Computed properties of Cu2AgZn (P4/mmm)

This crystal was derived from Au2AgZn (P4/mmm; itself a constructed crystal) by replacing Au by Cu.

Structure relaxed by r2SCAN in our DFT code. Relaxed separately: the hybrid HSE06 (our DFT code).

Computing times, on virtual CPUs of a shared AMD EPYC server
Method | k-points | One run
r2SCAN (our DFT code) | 12×12×5 | 32 s on 1 CPU
rMS-RPBEl (VASP) | 12×12×5 | not given
r2SCAN+D3(BJ)-ATM (our DFT code) | 12×12×5 | 14 s on 1 CPU
HSE06 (our DFT code) | 10×10×4 | 45 s on 2 CPUs
One run is the wall time to compute the 4-atom cell from scratch, at fixed geometry with those k-points, plus any analysis of its bands, orbitals and charges, which differs between methods.

A machine-learned potential finds that this structure, once disturbed, distorts and gains at least 6 meV per atom. The plasma energy is the unscreened one, from the bands' slopes on the Fermi surface, which was sampled on a fine grid of its own, and not on the k-mesh. It is not the plasmon's energy, which is shifted by transitions between bands. Among metals that have been measured, Drude fits to optical data mostly come within 10% of such values for simple and noble metals. They are up to about 40% lower for transition metals and their compounds, and lower still for strongly correlated ones. The mean over directions is a root mean square. The product ρλ of resistivity and mean free path follows from the Fermi surface alone, which was sampled on a fine grid of its own, and not on the k-mesh. It assumes one mean free path λ for all electrons, and gives neither ρ nor λ by itself. The smaller it is, the less resistivity a thin film's or wire's surfaces add. As a guide to real films it is rough: among metals that have been measured, fits to resistivity against thickness match it for some, and are larger for most, at times tenfold. The mean over directions is a harmonic one. HSE06 tends to make a metal's bands too wide and its moments too large, so a GGA is often nearer to measurement.

The crystal is tetragonal (P4/mmm). Its primitive cell in JSON:
{"lattice_angstrom": [[2.8208, 0.0, 0.0], [0.0, 2.8208, 0.0], [0.0, 0.0, 6.7526]], "species": ["Zn", "Ag", "Cu", "Cu"], "fractional": [[0.0, 0.0, 0.5], [0.0, 0.0, 0.0], [0.5, 0.5, 0.2722], [0.5, 0.5, 0.7278]]}

Method | Formation energy (eV/atom) | Volume per atom (Å³) | Drude plasma energy (mean over directions), in eV | Resistivity times mean free path, ρλ (mean over directions), in 10⁻¹⁶ Ω m²
r2SCAN | 0.006 | 13.43 | 8.77 | 7.83
HSE06 | −0.019 | 13.99 | n/a | n/a

It has no band gap in r2SCAN. It has none in HSE06 either.

At 0 K, PBEsol in our DFT code finds no imaginary vibration at the zone centre, though the machine-learned potential PET-OMat-S finds it unstable, with imaginary vibration in a supercell of 16 atoms (down to 27i cm⁻¹).